Relaxed structures from a DFT study of one Mo atom on free-standing monolayer 1T-PtS2 with two S vacancies, one in each face and as close as they can be

They can include metastable forms and reference structures, such as a clean host or a free molecule. Learned potentials proposed many of the starting structures, and made any amorphous part.

A slab (MoPt16S30), relaxed in r2SCAN+rVV10:
47
Lattice="14.0943 0 0 -7.0471 12.206 0 0 0 16" pbc="T T F"
S 0.888 2.521 6.551
S -0.889 5.606 6.589
S 2.666 5.601 6.63
S 0.895 8.648 6.612
S -2.706 8.679 6.616
S 7.807 8.699 6.593
S -4.561 11.73 6.55
S -0.921 11.699 6.641
S 4.441 2.538 6.651
S 7.974 2.507 6.695
S 11.524 2.481 6.661
S 6.183 5.615 6.695
S 9.674 5.627 6.659
S 4.464 8.658 6.701
S 2.794 11.665 6.685
Pt 7.258 11.051 6.841
Pt -0.659 1.381 7.846
Pt 2.536 1.502 7.821
Pt 0.874 4.562 7.815
Pt -0.903 7.646 7.835
Pt 0.906 10.688 7.849
Pt 6.154 1.508 7.92
Pt 9.797 1.488 7.933
Pt -2.625 4.559 7.852
Pt 4.404 4.559 7.901
Pt 7.948 4.563 7.921
Pt 2.656 7.639 7.883
Pt 9.632 7.694 7.885
Pt -2.74 10.698 7.86
Pt 6.18 7.639 7.973
Pt 4.565 10.659 7.962
S 4.301 0.508 9.12
S 7.967 0.49 9.132
S 11.669 0.472 9.136
S -0.847 3.524 9.06
S 2.599 3.514 9.082
S 9.739 3.543 9.141
S -2.67 6.622 9.073
S 0.85 6.612 9.088
S -0.911 9.701 9.06
S 2.608 9.656 9.138
S 6.174 3.543 9.159
S 4.39 6.588 9.165
S 7.95 6.611 9.173
Mo -6.263 11.163 9.162
S -4.42 9.7 9.287
S 6.095 9.586 9.449

A slab (MoPt16S30), relaxed in r2SCAN+rVV10:
47
Lattice="14.0943 0 0 -7.0471 12.206 0 0 0 16" pbc="T T F"
Pt 3.002 1.751 6.321
S 4.86 2.808 6.717
S 0.76 2.407 7.016
S 2.639 5.57 7.039
S 0.871 8.643 7.04
S -4.584 11.67 7.018
S -0.905 11.71 7.039
S -0.907 5.556 7.054
S 9.692 5.597 7.136
S -2.69 8.646 7.053
S 7.985 2.523 7.161
S 11.464 2.462 7.168
S 6.177 5.656 7.16
S 4.436 8.696 7.153
S 7.864 8.699 7.165
S 2.7 11.703 7.154
Pt 0.865 4.505 8.249
Pt -2.716 10.707 8.248
Pt 6.152 1.543 8.283
Pt 4.412 4.56 8.282
Pt -0.906 7.616 8.28
Pt 2.629 7.619 8.308
Pt 0.864 10.676 8.308
Pt 13.301 1.281 8.435
Pt 9.719 1.501 8.436
Pt 11.468 4.529 8.355
Pt 7.94 4.586 8.381
Pt 6.158 7.669 8.434
Pt 9.655 7.67 8.353
Pt 7.759 10.881 8.432
Pt 4.424 10.693 8.472
Mo 1.991 1.154 8.6
S 4.268 0.555 9.457
S 2.613 3.424 9.458
S 0.854 6.545 9.499
S -4.449 9.734 9.549
S -0.955 9.676 9.499
S 7.869 0.471 9.614
S -0.843 3.491 9.552
S 6.144 3.549 9.568
S 9.704 3.559 9.64
S -2.645 6.613 9.558
S 4.342 6.584 9.612
S 7.933 6.627 9.639
S 2.584 9.631 9.565
S 11.52 0.473 9.679
S 6.169 9.742 9.676

A slab (MoPt16S30), relaxed in r2SCAN+rVV10:
47
Lattice="14.0943 0 0 -7.0471 12.206 0 0 0 16" pbc="T T F"
S 2.655 5.527 6.438
S -2.629 8.625 6.396
S 0.911 8.645 6.405
S 7.913 8.615 6.404
S 4.498 8.714 6.444
S -4.48 11.713 6.382
S -0.856 11.694 6.425
S 0.781 2.418 6.54
S 8.007 2.516 6.517
S 4.441 2.551 6.456
S 9.727 5.531 6.481
S -0.866 5.559 6.477
S 6.196 5.563 6.476
S 2.739 11.707 6.493
S 11.533 2.431 6.553
Mo 13.253 0.992 7.473
Pt 2.599 1.458 7.641
Pt 2.69 7.636 7.643
Pt -2.671 10.679 7.612
Pt 7.862 10.769 7.623
Pt 6.17 1.506 7.704
Pt 4.41 4.54 7.724
Pt 0.894 4.562 7.733
Pt 7.959 4.554 7.747
Pt -4.399 7.639 7.664
Pt -0.858 7.632 7.666
Pt 6.208 7.642 7.713
Pt 0.922 10.676 7.668
Pt 4.532 10.695 7.75
Pt 9.735 1.48 7.815
Pt -2.584 4.565 7.786
S -4.447 9.719 8.834
S 4.359 0.477 8.883
S -2.643 6.645 8.915
S 0.939 6.614 8.887
S 4.422 6.614 8.932
S 2.658 9.634 8.909
S -0.883 9.67 8.889
S 6.255 9.704 8.945
S 7.912 0.475 8.961
S 2.635 3.482 8.956
S 6.176 3.535 8.973
S 9.73 3.545 9.027
S 7.959 6.617 8.952
S 11.247 0.257 9.3
S -0.793 4.04 9.343
Pt 12.849 1.879 9.618

A slab (MoPt16S30), relaxed in r2SCAN+rVV10:
47
Lattice="14.0943 0 0 -7.0471 12.206 0 0 0 16" pbc="T T F"
S 0.826 2.534 6.543
S 11.387 2.599 6.522
S 7.881 2.548 6.608
S 4.391 2.557 6.588
S -0.921 5.6 6.632
S 2.584 5.594 6.602
S 6.124 5.591 6.592
S 9.679 5.584 6.618
S 7.888 8.646 6.58
S -2.678 8.659 6.582
S 0.841 8.664 6.572
S 4.387 8.675 6.581
S -4.505 11.714 6.569
S -0.919 11.725 6.58
S 2.663 11.72 6.569
Pt 2.585 1.53 7.8
Pt 9.679 1.543 7.822
Pt 6.134 7.644 7.833
Pt -0.913 7.657 7.84
Pt 2.62 7.658 7.814
Pt 9.649 7.654 7.838
Pt -2.705 10.703 7.807
Pt 0.869 10.703 7.807
Pt 4.434 10.712 7.816
Pt 7.839 10.682 7.777
Pt 6.124 1.53 7.859
Pt 0.81 4.561 7.893
Pt 4.35 4.58 7.85
Pt 7.89 4.585 7.85
Pt 11.42 4.584 7.899
Mo -0.939 2.128 8.079
S 11.558 0.562 8.984
S 6.142 9.721 9.025
S 4.322 0.515 9.066
S 7.926 0.516 9.07
S 2.593 3.538 9.1
S 6.122 3.58 9.094
S 9.642 3.558 9.117
S -2.685 6.649 9.104
S 4.365 6.633 9.077
S 7.89 6.631 9.09
S 0.867 6.654 9.09
S 2.554 9.646 9.085
S -4.396 9.672 9.09
S -0.914 9.695 9.068
Pt 0.64 0.61 9.186
S -0.934 3.879 9.478

A slab (MoPt16S30), relaxed in r2SCAN+rVV10:
47
Lattice="14.0943 0 0 -7.0471 12.206 0 0 0 16" pbc="T T F"
S 11.268 2.506 6.274
S 7.603 2.774 6.324
S 2.531 11.791 6.288
S -2.643 8.612 6.43
S -4.402 11.748 6.398
S -0.921 11.76 6.372
S 4.321 2.662 6.531
S -0.878 5.525 6.485
S 9.64 5.61 6.488
S 0.899 8.606 6.518
S 0.823 2.415 6.635
S 2.611 5.631 6.634
S 6.066 5.741 6.627
S 7.922 8.71 6.604
S 4.416 8.853 6.978
Mo 11.61 0.402 7.488
Pt 9.432 1.608 7.464
Pt -2.642 10.678 7.642
Pt 0.831 10.713 7.639
Pt 2.649 1.48 7.695
Pt 6.069 1.58 7.692
Pt 11.421 4.474 7.659
Pt -0.898 7.585 7.713
Pt -6.061 10.879 7.74
Pt 0.835 4.514 7.792
Pt 7.857 4.642 7.757
Pt -4.381 7.63 7.757
Pt 4.349 4.619 7.863
Pt 2.584 7.657 7.916
Pt 6.247 7.715 7.968
Pt -0.212 1.208 8.282
S 7.86 0.567 8.841
Pt 4.517 10.361 8.756
S 4.376 0.461 8.949
S 9.614 3.494 8.868
S -2.637 6.507 8.934
S -0.889 9.672 8.897
S -0.942 3.422 8.959
S 6.132 3.573 9.03
S 0.793 6.558 9.033
S -4.304 9.675 8.969
S 2.587 3.482 9.068
S 8.017 6.614 9.088
S 4.394 6.644 9.18
S 2.322 9.713 9.155
S 6.635 9.748 9.222
S 12.073 0.324 9.726

A slab (MoPt16S30, net moment 2 μB), relaxed in r2SCAN+rVV10:
47
Lattice="14.0943 0 0 -7.0471 12.206 0 0 0 16" pbc="T T F"
S 0.988 2.677 6.462
S 11.106 2.655 6.516
S -4.415 11.671 6.606
S 4.527 2.634 6.672
S -0.934 5.59 6.724
S 6.152 5.646 6.745
S 2.696 5.695 6.686
S 7.941 8.547 6.748
S -2.658 8.625 6.726
S 0.864 8.681 6.749
S -0.901 11.712 6.749
S 7.866 2.558 6.771
S 9.657 5.583 6.759
S 4.429 8.738 6.782
S 2.652 11.72 6.831
Pt 0.204 0.718 7.466
Pt 2.693 1.587 7.742
Pt 0.859 4.581 7.916
Pt 7.921 10.607 7.918
Pt -2.691 10.676 7.95
Pt 6.117 1.54 8.012
Pt 4.391 4.621 7.972
Pt 7.885 4.597 8.015
Pt 11.402 4.564 8.004
Pt -0.892 7.627 7.98
Pt 9.692 7.598 8.008
Pt 2.647 7.686 7.989
Pt 6.163 7.678 8.029
Pt 0.855 10.691 8.023
Pt 9.591 1.551 8.063
Pt 4.428 10.773 8.119
Mo 12.409 1.824 8.162
S 2.615 3.525 9.109
S 4.282 0.525 9.157
S -2.626 6.588 9.246
S 0.882 6.6 9.2
S 4.381 6.654 9.246
S -4.408 9.64 9.197
S -0.932 9.658 9.235
S 6.205 9.755 9.229
S 7.85 0.511 9.296
S -0.881 3.618 9.307
S 6.115 3.587 9.259
S 9.631 3.592 9.309
S 7.909 6.618 9.271
S 2.558 9.639 9.301
S 11.226 0.499 9.538

A slab (MoPt16S30), relaxed in r2SCAN+rVV10:
47
Lattice="14.0943 0 0 -7.0471 12.206 0 0 0 16" pbc="T T F"
S 1.038 2.831 6.617
S 5.985 11.469 6.551
S -4.44 11.73 6.631
S 11.275 2.615 6.714
S 4.527 2.68 6.747
S 7.879 8.462 6.74
S 7.769 2.645 6.772
S 6.121 5.639 6.841
S -2.707 8.649 6.802
S 4.325 8.583 6.809
S 0.808 8.669 6.846
S 2.544 11.735 6.78
S -0.942 11.752 6.792
S -0.948 5.627 6.879
S 9.648 5.593 6.855
S 2.58 5.66 6.872
Pt 0.168 0.923 7.533
Pt 2.671 1.641 7.828
Pt 7.831 10.608 7.774
Pt 9.605 1.532 7.992
Pt -2.73 10.724 7.991
Pt 4.296 10.76 7.975
Pt 6.115 1.565 8.077
Pt 0.833 4.638 8.111
Pt 4.368 4.633 8.083
Pt 7.868 4.602 8.093
Pt 11.38 4.596 8.104
Pt 9.631 7.641 8.075
Pt -0.956 7.669 8.099
Pt 2.574 7.682 8.12
Pt 6.096 7.664 8.084
Pt 0.799 10.72 8.052
Mo 12.235 1.652 8.531
S 4.263 0.551 9.213
S -4.543 9.76 9.184
S 6.125 9.782 9.201
S 7.898 0.535 9.297
S 2.61 3.538 9.262
S 9.623 3.532 9.345
S 6.11 3.598 9.339
S 7.867 6.648 9.347
S -0.988 9.729 9.3
S 2.591 9.771 9.313
S -0.947 3.603 9.449
S -2.708 6.643 9.353
S 0.802 6.678 9.392
S 4.334 6.667 9.37

A slab (MoPt16S30), relaxed in r2SCAN+rVV10:
47
Lattice="14.0943 0 0 -7.0471 12.206 0 0 0 16" pbc="T T F"
Mo 6.164 11.699 6.635
S 0.881 2.531 6.732
S -4.417 11.706 6.732
S 4.409 2.548 6.808
S 7.933 2.549 6.825
S 11.469 2.54 6.825
S -0.889 5.596 6.773
S 2.66 5.58 6.758
S 6.172 5.599 6.824
S 9.668 5.584 6.791
S -2.648 8.642 6.773
S 0.874 8.644 6.779
S 4.413 8.658 6.795
S 7.932 8.666 6.825
S -0.887 11.723 6.758
S 2.655 11.702 6.795
Pt -0.824 1.538 7.981
Pt 2.6 1.504 7.955
Pt -2.636 4.577 8.042
Pt 0.88 4.575 7.999
Pt -4.404 7.639 8.042
Pt -0.886 7.628 8.029
Pt 2.633 7.621 8.021
Pt -6.13 10.727 7.981
Pt -2.648 10.684 7.999
Pt 0.867 10.679 8.021
Pt 6.146 1.525 8.05
Pt 9.716 1.525 8.059
Pt 4.392 4.564 8.05
Pt 7.926 4.579 8.075
Pt 6.177 7.655 8.059
Pt 4.373 10.664 8.062
S 4.339 0.499 9.255
S 7.928 0.506 9.275
S 11.544 0.492 9.253
S 2.6 3.512 9.255
S 6.156 3.556 9.32
S 9.703 3.561 9.31
S -0.855 3.666 9.344
S -2.648 6.611 9.271
S 0.878 6.599 9.26
S 4.401 6.616 9.275
S 7.933 6.626 9.31
S -4.302 9.636 9.344
S -0.895 9.671 9.26
S 6.196 9.754 9.253
S 2.495 9.58 9.365

A slab (MoPt16S30), relaxed in r2SCAN+rVV10:
47
Lattice="14.0943 0 0 -7.0471 12.206 0 0 0 16" pbc="T T F"
S 4.573 2.642 6.636
S 0.872 2.47 6.746
S 7.963 2.553 6.741
S 11.371 2.588 6.656
S -0.864 5.598 6.691
S 2.668 5.607 6.725
S 6.191 5.623 6.741
S 9.716 5.612 6.731
S 7.925 8.557 6.656
S -2.634 8.662 6.691
S 0.913 8.667 6.68
S 4.469 8.711 6.745
S -4.474 11.73 6.746
S -0.859 11.717 6.725
S 2.729 11.724 6.745
Pt 2.695 1.558 7.937
Pt 0.892 4.568 7.941
Pt -0.857 7.645 7.926
Pt -2.647 10.698 7.941
Pt 6.201 1.544 7.979
Pt 9.716 1.539 8.001
Pt 13.198 1.496 8.018
Pt -2.622 4.585 7.959
Pt 4.436 4.602 7.979
Pt 7.955 4.595 7.973
Pt -4.39 7.647 7.959
Pt 6.189 7.649 8.001
Pt 2.677 7.66 7.95
Pt 0.923 10.698 7.95
Pt 4.469 10.72 8.044
Pt 7.893 10.686 8.019
S 4.412 0.521 9.205
S 7.955 0.501 9.242
S -0.862 3.557 9.175
S 2.655 3.565 9.205
S 6.194 3.579 9.221
S 9.717 3.581 9.228
S -2.599 6.639 9.21
S 0.897 6.624 9.176
S 4.409 6.643 9.242
S 7.957 6.628 9.228
S -4.4 9.685 9.175
S -0.864 9.675 9.176
S 2.66 9.676 9.192
S 11.486 0.517 9.267
S 6.188 9.693 9.267
Mo 0.904 0.524 9.364

A slab (MoPt16S30), relaxed in r2SCAN+rVV10:
47
Lattice="14.0943 0 0 -7.0471 12.206 0 0 0 16" pbc="T T F"
S 1.009 2.507 6.562
Pt 6.194 11.899 6.638
S 4.521 2.603 6.744
S -4.38 11.692 6.731
S 7.979 2.579 6.824
S 11.483 2.632 6.776
S -0.889 5.606 6.775
S 2.623 5.56 6.798
S 6.177 5.633 6.821
S 9.692 5.627 6.806
S -2.605 8.659 6.771
S 0.915 8.663 6.771
S 4.442 8.705 6.823
S 7.927 8.672 6.804
S -0.823 11.728 6.776
S 2.725 11.749 6.808
Pt 2.645 1.477 7.916
Pt 6.198 1.545 8.045
Mo -0.723 1.788 7.969
Pt 0.851 4.504 7.998
Pt -0.85 7.644 8.025
Pt 2.667 7.628 8.02
Pt -4.391 7.679 8.033
Pt -2.603 10.701 7.995
Pt 0.938 10.707 8.023
Pt -6.081 10.754 8.003
Pt 9.761 1.572 8.062
Pt -2.646 4.638 8.069
Pt 4.401 4.571 8.052
Pt 7.938 4.615 8.068
Pt 6.195 7.694 8.077
Pt 4.454 10.738 8.087
S 4.377 0.526 9.227
S 2.616 3.472 9.233
S 0.9 6.56 9.241
S 7.981 0.53 9.283
S 11.571 0.552 9.304
S 6.172 3.58 9.299
S 9.704 3.603 9.318
S 4.415 6.629 9.294
S -2.63 6.68 9.292
S 7.952 6.663 9.307
S -4.357 9.722 9.26
S -0.833 9.682 9.264
S 2.663 9.653 9.285
S 6.249 9.778 9.289
S -0.913 3.683 9.438

A slab (MoPt16S30), relaxed in r2SCAN+rVV10:
47
Lattice="14.0943 0 0 -7.0471 12.206 0 0 0 16" pbc="T T F"
S 11.37 2.639 6.563
S 0.792 2.471 6.695
S 4.411 2.53 6.714
S -0.917 5.612 6.681
S 2.606 5.568 6.716
S 6.134 5.572 6.735
S 9.632 5.625 6.707
S 7.861 8.644 6.739
S -2.692 8.659 6.692
S 0.867 8.66 6.7
S -4.538 11.692 6.71
S -0.894 11.705 6.705
S 7.97 2.51 6.758
S 4.411 8.687 6.772
S 2.739 11.685 6.766
Pt 2.576 1.52 7.911
Pt 0.813 4.548 7.937
Pt 11.409 4.619 7.93
Pt -0.911 7.648 7.932
Pt -2.707 10.697 7.922
Pt 0.895 10.689 7.948
Pt 6.162 1.513 7.979
Pt 9.775 1.523 8.002
Mo 12.918 1.529 8.031
Pt 4.361 4.55 7.976
Pt 7.907 4.567 7.975
Pt 2.618 7.62 7.954
Pt 6.136 7.614 8.004
Pt 9.647 7.651 7.965
Pt 7.828 10.653 7.996
Pt 4.452 10.663 8.083
S 4.342 0.514 9.176
S 7.973 0.516 9.201
S 2.565 3.524 9.19
S 6.142 3.548 9.228
S -0.965 3.588 9.224
S 9.692 3.581 9.224
S -2.665 6.635 9.192
S 0.832 6.594 9.175
S 4.356 6.586 9.223
S 7.906 6.595 9.228
S -4.419 9.685 9.194
S -0.913 9.682 9.178
S 2.54 9.601 9.255
S 6.166 9.648 9.268
S 11.424 0.388 9.437
Pt 0.702 0.594 9.363

A slab (Pt16S30), relaxed in r2SCAN+rVV10:
46
Lattice="14.0943 0 0 -7.0471 12.206 0 0 0 16" pbc="T T F"
S -4.435 11.735 6.728
S 2.592 11.735 6.728
S 6.126 11.714 6.655
S 0.875 2.531 6.784
S 11.378 2.532 6.784
S 4.384 2.608 6.822
S 7.867 2.608 6.822
S -0.92 5.579 6.785
S 2.616 5.607 6.832
S 9.637 5.607 6.832
S -2.692 8.655 6.772
S 0.851 8.656 6.772
S 4.378 8.668 6.812
S 7.874 8.669 6.813
S -0.921 11.736 6.762
S 6.126 5.625 6.867
Pt 13.174 1.488 7.812
Pt -6.205 10.792 7.929
Pt 4.362 10.792 7.928
Pt 2.572 1.5 7.989
Pt 9.68 1.501 7.987
Pt 0.839 4.555 8.037
Pt 11.414 4.556 8.036
Pt -0.921 7.634 8.015
Pt -2.684 10.705 7.994
Pt 0.841 10.705 7.994
Pt 6.126 1.552 8.05
Pt 4.354 4.593 8.108
Pt 7.898 4.593 8.107
Pt 2.615 7.675 8.051
Pt 6.126 7.717 8.091
Pt 9.637 7.675 8.051
S -0.921 3.432 9.222
S -0.921 9.678 9.248
S -4.476 9.763 9.244
S 2.634 9.763 9.243
S 6.126 9.852 9.244
S 4.332 0.513 9.257
S 7.92 0.513 9.256
S 2.568 3.513 9.306
S 9.684 3.514 9.305
S 6.127 3.568 9.345
S -2.683 6.621 9.267
S 0.841 6.621 9.268
S 4.364 6.663 9.329
S 7.888 6.662 9.329
